Relaxed surfaces of Zr3Ta2SiGa2 (Cmcm)

Miller indices refer to the conventional cell with roughly a = 13.7 Å, b = 7.9 Å, c = 5.4 Å. A slab's termination, or an adsorbate's site, needn't be the most stable one. Unless it was free, the lattice is the bulk crystal's, which may come from another functional.

A (110) slab (8 Ga, 4 Si, 8 Ta and 12 Zr atoms), relaxed in r2SCAN with the first 12 atoms held:
32
Lattice="5.4351 0 0 0 7.9079 0 0 0 27.0209" pbc="T T F"
Zr 1.359 2.955 10.917
Zr 4.076 4.952 10.872
Ga 1.359 0.782 12.624
Zr 1.359 5.906 12.628
Zr 4.076 1.948 12.653
Ga 4.076 7.071 12.657
Zr 1.359 2.901 14.408
Zr 4.076 4.899 14.364
Ta 0 0.009 14.954
Ta 2.718 0.009 14.954
Si 4.076 2.361 15.341
Ga 1.359 5.502 15.362
Zr 4.076 1.08 7.602
Zr 1.359 6.695 7.606
Ga 1.359 1.553 8.286
Ta 0.005 4.002 8.268
Ta 2.713 4.002 8.268
Si 4.076 6.339 8.294
Ga 4.076 2.342 9.999
Si 1.359 5.506 10.011
Ta 2.722 7.846 10.273
Ta 5.43 7.846 10.273
Si 1.359 1.495 16.789
Ga 4.076 6.288 16.763
Ta 0.001 3.863 17.217
Ta 2.717 3.863 17.217
Zr 4.076 0.966 17.75
Zr 1.359 6.882 17.795
Zr 1.359 1.88 19.386
Zr 4.076 5.884 19.411
Ga 1.359 4.726 19.515
Ga 4.076 3.08 19.565

A (100) slab (8 Ga, 4 Si, 8 Ta and 12 Zr atoms), relaxed in r2SCAN with the first 12 atoms held:
32
Lattice="5.4351 0 0 0 7.935 0 0 0 26.9756" pbc="T T F"
Zr 4.076 2.964 10.93
Zr 1.359 4.971 10.93
Si 4.076 0.846 12.635
Zr 1.359 1.924 12.635
Zr 4.076 6.011 12.635
Si 1.359 7.089 12.635
Zr 4.076 2.964 14.341
Zr 1.359 4.971 14.341
Ta 0 0 14.863
Ta 2.718 0 14.863
Ga 1.359 2.404 15.363
Ga 4.076 5.531 15.363
Zr 1.359 1.172 7.624
Zr 4.076 6.763 7.624
Ta 0 3.967 8.181
Ta 2.718 3.967 8.181
Ga 4.076 1.538 8.332
Ga 1.359 6.397 8.332
Ga 1.359 2.404 9.996
Ga 4.076 5.531 9.996
Ta 0 0 10.363
Ta 2.718 0 10.363
Ga 4.076 1.555 16.759
Ga 1.359 6.38 16.759
Ta 0 3.967 17.214
Ta 2.718 3.967 17.214
Zr 1.359 1 17.798
Zr 4.076 6.935 17.798
Zr 4.076 2.086 19.429
Si 1.359 3.149 19.388
Si 4.076 4.786 19.388
Zr 1.359 5.849 19.429

A (001) slab (16 Ga, 8 Si, 16 Ta and 24 Zr atoms), relaxed in r2SCAN:
64
Lattice="7.9079 0 0 -0.0543 13.7281 0 0 0 25.8701" pbc="T T F"
Ta 0.045 9.232 7.719
Ta 3.708 11.352 7.713
Ga 7.037 6.918 8.713
Ga 6.256 11.067 8.654
Ga 3.062 13.711 8.748
Zr 0.98 1.785 8.942
Ga 2.358 4.146 8.933
Zr 4.986 5.048 8.935
Si 2.346 9.516 8.9
Zr 5.876 0.054 8.994
Si 6.352 2.696 9.01
Zr 1.889 6.881 9.025
Zr 4.904 8.665 9.038
Zr 0.98 11.896 8.976
Ta 3.971 2.267 10.073
Ta 7.833 4.615 10.075
Ta -0.021 9.195 10.257
Ta 3.864 11.392 10.25
Ga 1.588 2.753 11.534
Si 5.503 4.125 11.502
Zr 5.914 6.827 11.511
Zr 1.921 13.727 11.535
Zr 6.912 1.726 11.625
Zr 2.99 5.181 11.554
Si 1.512 11.032 11.615
Zr 6.868 11.98 11.563
Ga 4.704 13.705 11.614
Ga 0.778 6.852 11.654
Zr 2.885 8.646 11.651
Ga 5.497 9.571 11.691
Ta 4.003 2.309 12.884
Ta 7.83 4.523 12.881
Ta 0.023 9.206 12.989
Ta 3.85 11.419 12.986
Ga 2.357 4.157 14.179
Zr 4.969 5.082 14.219
Ga 7.076 6.876 14.216
Zr 0.942 12.002 14.246
Ga 3.149 0.024 14.256
Zr 5.932 0.001 14.335
Zr 0.986 1.748 14.307
Si 6.341 2.696 14.255
Zr 4.863 8.547 14.316
Ga 6.265 10.975 14.336
Zr 1.939 6.901 14.359
Si 2.35 9.603 14.368
Ta 3.989 2.337 15.62
Ta 7.875 4.534 15.613
Ta 0.021 9.114 15.795
Ta 3.883 11.461 15.797
Zr 2.949 5.063 16.832
Zr 5.965 6.847 16.845
Zr 6.874 1.832 16.894
Zr 2.868 8.68 16.936
Ga 5.496 9.582 16.937
Si 1.502 11.032 16.86
Zr 6.873 11.943 16.928
Zr 1.977 13.674 16.876
Si 5.508 4.213 16.97
Ga 4.791 0.017 17.122
Ga 1.597 2.661 17.216
Ga 0.816 6.81 17.157
Ta 4.146 2.376 18.157
Ta 7.808 4.496 18.151

A (011) slab (20 Ga, 10 Si, 20 Ta and 30 Zr atoms), relaxed in r2SCAN:
80
Lattice="9.6179 0 0 0 13.6812 0 0 0 25.254" pbc="T T F"
Si 6.653 0 7.717
Zr 1.549 1.752 7.785
Zr 1.549 11.929 7.785
Ga 5.816 4.098 7.875
Ga 5.816 9.583 7.875
Ta 7.833 2.283 8.178
Ta 3.1 4.605 8.221
Zr 0.872 6.841 8.187
Ta 3.1 9.076 8.221
Ta 7.833 11.398 8.178
Ga 0.347 4.122 8.297
Zr 5.44 6.841 8.297
Ga 0.347 9.559 8.297
Si 9.267 0 8.682
Zr 4.696 1.694 8.71
Zr 4.696 11.987 8.71
Si 3.128 6.841 9.738
Zr 7.828 5.157 9.765
Zr 7.828 8.524 9.765
Ga 2.577 2.729 10.195
Ga 2.577 10.952 10.195
Ta 9.41 2.207 10.347
Ta 9.41 11.474 10.347
Zr 2.17 0 10.381
Zr 7.069 0 10.433
Ta 4.589 4.633 10.396
Ta 4.589 9.048 10.396
Ga 6.66 2.745 10.623
Ga 6.66 10.936 10.623
Zr 1.374 5.146 10.916
Zr 1.374 8.535 10.916
Si 6.124 6.841 11.055
Si 9.511 0 11.978
Zr 4.549 1.696 12.079
Zr 4.549 11.986 12.079
Ga 8.889 4.109 12.36
Ga 8.889 9.572 12.36
Ta 1.334 2.23 12.627
Ta 6.143 4.606 12.627
Zr 3.775 6.841 12.561
Ta 6.143 9.075 12.627
Ta 1.334 11.451 12.627
Zr 8.511 6.841 12.693
Ga 3.397 4.109 12.894
Ga 3.397 9.572 12.894
Zr 7.736 1.696 13.175
Zr 7.736 11.986 13.175
Si 2.775 0 13.276
Si 6.162 6.841 14.199
Zr 1.294 5.146 14.338
Zr 1.294 8.535 14.338
Ga 5.626 2.745 14.631
Ga 5.626 10.936 14.631
Zr 5.217 0 14.821
Zr 0.498 0 14.873
Ta 2.876 2.207 14.907
Ta 7.696 4.633 14.858
Ta 7.696 9.048 14.858
Ta 2.876 11.474 14.907
Ga 0.091 2.729 15.059
Ga 0.091 10.952 15.059
Zr 4.457 5.157 15.489
Si 9.157 6.841 15.516
Zr 4.457 8.524 15.489
Zr 7.589 1.694 16.544
Zr 7.589 11.987 16.544
Si 3.018 0 16.572
Ga 2.321 4.122 16.957
Ta 9.186 4.605 17.033
Zr 6.846 6.841 16.957
Ta 9.186 9.076 17.033
Ga 2.321 9.559 16.957
Ta 4.452 2.283 17.076
Zr 1.795 6.841 17.067
Ta 4.452 11.398 17.076
Ga 6.469 4.098 17.379
Ga 6.469 9.583 17.379
Si 5.633 0 17.537
Zr 1.119 1.752 17.469
Zr 1.119 11.929 17.469

A (110) slab (16 Ga, 8 Si, 16 Ta and 24 Zr atoms), relaxed in r2SCAN:
64
Lattice="5.4351 0 0 0 15.8158 0 0 0 28.7611" pbc="T T F"
Ga 1.359 0.917 7.427
Ga 4.076 14.876 7.493
Zr 4.076 1.81 7.637
Zr 1.359 14.043 7.588
Zr 1.359 2.862 9.349
Zr 4.076 4.909 9.266
Zr 1.359 10.697 9.302
Zr 4.076 12.861 9.324
Ta 0.002 0 9.816
Ta 2.716 0 9.816
Ta 0.002 7.935 9.979
Ta 2.715 7.935 9.979
Ga 1.359 5.527 10.08
Si 4.076 10.256 10.121
Si 4.076 2.378 10.208
Ga 1.359 13.347 10.203
Si 1.359 1.491 11.699
Ga 4.076 6.254 11.704
Si 1.359 9.434 11.725
Ga 4.076 14.201 11.698
Ta 0.002 3.866 12.028
Ta 2.715 3.866 12.028
Ta 2.723 11.766 12.047
Ta 5.43 11.766 12.047
Zr 4.076 0.975 12.614
Zr 1.359 6.875 12.645
Zr 4.076 8.882 12.62
Zr 1.359 14.768 12.639
Zr 1.359 1.913 14.364
Ga 4.076 3.085 14.392
Ga 1.359 4.691 14.356
Zr 4.076 5.844 14.392
Zr 1.359 9.863 14.369
Ga 4.076 11.016 14.405
Ga 1.359 12.622 14.369
Zr 4.076 13.794 14.397
Zr 4.076 0.94 16.122
Zr 1.359 6.825 16.141
Zr 4.076 8.832 16.116
Zr 1.359 14.732 16.147
Ta 0.005 3.941 16.714
Ta 2.712 3.941 16.714
Ta 2.72 11.841 16.733
Ta 5.433 11.841 16.733
Si 4.076 6.273 17.036
Ga 1.359 1.506 17.063
Ga 1.359 9.453 17.057
Si 4.076 14.217 17.062
Ga 4.076 2.36 18.558
Si 1.359 5.452 18.64
Si 1.359 13.329 18.553
Ga 4.076 10.18 18.681
Ta 2.72 7.773 18.782
Ta 5.433 7.773 18.782
Ta 2.72 15.707 18.945
Ta 5.433 15.707 18.945
Zr 1.359 2.847 19.437
Zr 4.076 12.845 19.412
Zr 4.076 5.01 19.459
Zr 1.359 10.798 19.495
Zr 1.359 13.897 21.125
Zr 4.076 1.664 21.173
Ga 1.359 0.831 21.268
Ga 4.076 14.79 21.334
